Relaxed crystal structures

Mn2Co3Ge (R-3m), relaxed in r2SCAN:
{"group": "R-3m", "cell": {"a": 4.757, "c": 11.811}, "sites": [["Mn", "6c", 0, 0, 0.3812], ["Co", "9d", 0.5, 0, 0.5], ["Ge", "3a", 0, 0, 0]]}

ZrMnCoNi (F-43m), relaxed in r2SCAN:
{"group": "F-43m", "cell": {"a": 6.147}, "sites": [["Co", "4c", 0.25, 0.25, 0.25], ["Ni", "4d", 0.75, 0.75, 0.75], ["Mn", "4a", 0, 0, 0], ["Zr", "4b", 0.5, 0.5, 0.5]]}

TiMnCoPd (F-43m), relaxed in r2SCAN:
{"group": "F-43m", "cell": {"a": 6.094}, "sites": [["Co", "4c", 0.25, 0.25, 0.25], ["Pd", "4d", 0.75, 0.75, 0.75], ["Mn", "4a", 0, 0, 0], ["Ti", "4b", 0.5, 0.5, 0.5]]}

VMnFeNi (F-43m), relaxed in r2SCAN:
{"group": "F-43m", "cell": {"a": 5.821}, "sites": [["Fe", "4c", 0.25, 0.25, 0.25], ["Ni", "4d", 0.75, 0.75, 0.75], ["Mn", "4a", 0, 0, 0], ["V", "4b", 0.5, 0.5, 0.5]]}

ScMnNi2 (Fm-3m), relaxed in r2SCAN:
{"group": "Fm-3m", "cell": {"a": 6.075}, "sites": [["Ni", "8c", 0.25, 0.25, 0.25], ["Mn", "4a", 0, 0, 0], ["Sc", "4b", 0.5, 0.5, 0.5]]}
